Relaxed structures: Pmmn CuTe(001) on Fm-3m Pd(111)

6 cells of CuTe(001) on 12 of Pd(111), with [010] along [01-1]; the film is strained by +3.7% and −0.4% in the plane and −2.1% along its normal. The learned potential PET-MAD placed the film on the substrate, for up to three pairs of terminations. DFT then relaxed up to 6 Å on each side of the interface, with the rest of the substrate held and the rest of the film rigid, and the same atoms of each slab alone.

The interface (24 Cu, 72 Pd and 24 Te atoms), relaxed in r2SCAN+rVV10:
120
Lattice="-4.1336 -7.1597 0 8.2673 -4.7731 0 0 0 38.4" pbc="T T F"
Pd 2.758 -11.138 7.207
Pd -1.375 -8.751 7.207
Pd 1.381 -8.751 7.207
Pd 4.136 -8.751 7.207
Pd -2.753 -6.365 7.207
Pd 0.003 -6.365 7.207
Pd 2.758 -6.365 7.207
Pd 5.514 -6.365 7.207
Pd -1.375 -3.978 7.207
Pd 1.381 -3.978 7.207
Pd 4.136 -3.978 7.207
Pd 0.003 -1.591 7.207
Pd 4.135 -10.345 9.462
Pd 0.001 -7.958 9.462
Pd 2.757 -7.958 9.462
Pd 5.513 -7.958 9.462
Pd -1.377 -5.572 9.462
Pd 1.379 -5.572 9.462
Pd 4.135 -5.572 9.462
Pd 6.89 -5.572 9.462
Pd 0.001 -3.185 9.462
Pd 2.757 -3.185 9.462
Pd 5.513 -3.185 9.462
Pd 1.379 -0.799 9.462
Pd 2.756 -9.546 11.69
Pd -1.378 -7.16 11.69
Pd 1.378 -7.16 11.69
Pd 4.134 -7.16 11.69
Pd -2.756 -4.773 11.69
Pd 0 -4.773 11.69
Pd 2.756 -4.773 11.69
Pd 5.511 -4.773 11.69
Pd -1.378 -2.387 11.69
Pd 1.378 -2.387 11.69
Pd 4.134 -2.387 11.69
Pd 0 0 11.69
Pd 1.402 -8.764 13.937
Pd 4.15 -8.756 13.923
Pd -2.739 -6.373 13.917
Pd 0.019 -6.373 13.918
Pd 2.77 -6.375 13.924
Pd 5.531 -6.374 13.931
Pd -1.361 -3.986 13.921
Pd 1.396 -3.987 13.931
Pd 4.151 -3.983 13.924
Pd 6.903 -3.988 13.923
Pd 0.016 -1.6 13.921
Pd 2.774 -1.601 13.918
Pd 4.154 -10.352 16.142
Pd 4.145 -5.573 16.149
Pd -2.734 -7.962 16.151
Pd 0.013 -7.961 16.152
Pd 2.777 -7.958 16.177
Pd 5.526 -7.968 16.168
Pd -1.36 -5.582 16.152
Pd 1.389 -5.578 16.166
Pd 6.909 -5.572 16.168
Pd 0.002 -3.182 16.161
Pd 2.771 -3.185 16.165
Pd 5.526 -3.197 16.177
Pd 2.798 -9.569 18.416
Pd -1.331 -7.185 18.447
Pd 1.422 -7.173 18.431
Pd 4.108 -7.165 18.428
Pd -2.737 -4.76 18.427
Pd 0.019 -4.797 18.434
Pd 2.752 -4.769 18.414
Pd 5.506 -4.745 18.428
Pd 1.41 -2.388 18.433
Pd 4.168 -2.416 18.43
Pd 0 -0.02 18.427
Pd -1.376 -2.386 18.455
Te 0.159 -8.046 20.58
Te -2.685 -6.402 20.551
Te 5.382 -6.287 20.567
Te -0.042 -3.155 20.566
Te 2.897 -9.626 20.967
Te 2.649 -4.71 20.964
Cu 4.499 -8.114 22.28
Cu 1.031 -6.205 22.281
Cu -1.363 -4.783 22.286
Cu 6.526 -4.612 22.279
Cu 3.139 -2.564 22.284
Cu 0.706 -1.197 22.286
Cu 1.314 -8.71 22.93
Cu 4.22 -5.614 22.929
Cu 4.683 -10.657 23.039
Cu -1.178 -7.273 22.969
Cu 6.722 -7.061 22.959
Cu 0.843 -3.666 23.052
Te 2.769 -7.164 24.324
Te 4.837 -3.585 24.323
Te 5.535 -8.756 24.551
Te 0.005 -5.576 24.559
Te 7.597 -5.184 24.552
Te 2.076 -1.985 24.559
Te 3.11 -9.745 27.547
Te 0.354 -8.154 27.547
Te -2.401 -6.563 27.547
Te 5.177 -6.165 27.547
Te 2.421 -4.574 27.547
Te -0.335 -2.983 27.547
Cu 4.147 -7.955 29.142
Cu 1.391 -6.364 29.142
Cu -1.365 -4.773 29.142
Cu 6.213 -4.375 29.142
Cu 3.458 -2.784 29.142
Cu 0.702 -1.193 29.142
Cu 4.487 -10.55 29.709
Cu 1.731 -8.959 29.709
Cu -1.025 -7.367 29.709
Cu 6.553 -6.97 29.709
Cu 3.797 -5.379 29.709
Cu 1.042 -3.788 29.709
Te 5.519 -8.759 31.314
Te 2.764 -7.168 31.314
Te 0.008 -5.577 31.314
Te 7.586 -5.179 31.314
Te 4.83 -3.588 31.314
Te 2.075 -1.997 31.314

The strained slab of Pmmn CuTe(001) alone (24 Cu and 24 Te atoms), relaxed in r2SCAN+rVV10:
48
Lattice="-4.1336 -7.1597 0 8.2673 -4.7731 0 0 0 24" pbc="T T F"
Te 3.115 -9.747 6.736
Te 0.359 -8.156 6.736
Te -2.397 -6.565 6.736
Te 5.182 -6.168 6.736
Te 2.426 -4.577 6.736
Te -0.33 -2.986 6.736
Cu 4.146 -7.957 8.34
Cu 1.39 -6.366 8.34
Cu -1.366 -4.775 8.34
Cu 6.212 -4.378 8.34
Cu 3.457 -2.787 8.34
Cu 0.701 -1.196 8.34
Cu 4.49 -10.542 8.909
Cu 1.734 -8.951 8.909
Cu -1.022 -7.36 8.909
Cu 6.557 -6.963 8.909
Cu 3.801 -5.372 8.909
Cu 1.045 -3.78 8.909
Te 5.523 -8.752 10.502
Te 2.768 -7.161 10.502
Te 0.012 -5.57 10.502
Te 7.59 -5.173 10.502
Te 4.835 -3.582 10.502
Te 2.079 -1.99 10.502
Te 3.121 -9.745 13.497
Te 0.365 -8.154 13.497
Te -2.39 -6.563 13.497
Te 5.188 -6.165 13.497
Te 2.432 -4.574 13.497
Te -0.324 -2.983 13.497
Cu 4.158 -7.955 15.092
Cu 1.402 -6.364 15.092
Cu -1.354 -4.773 15.092
Cu 6.224 -4.375 15.092
Cu 3.469 -2.784 15.092
Cu 0.713 -1.193 15.092
Cu 4.497 -10.55 15.659
Cu 1.742 -8.959 15.659
Cu -1.014 -7.367 15.659
Cu 6.564 -6.97 15.659
Cu 3.808 -5.379 15.659
Cu 1.053 -3.788 15.659
Te 5.53 -8.759 17.264
Te 2.775 -7.168 17.264
Te 0.019 -5.577 17.264
Te 7.597 -5.179 17.264
Te 4.841 -3.588 17.264
Te 2.086 -1.997 17.264
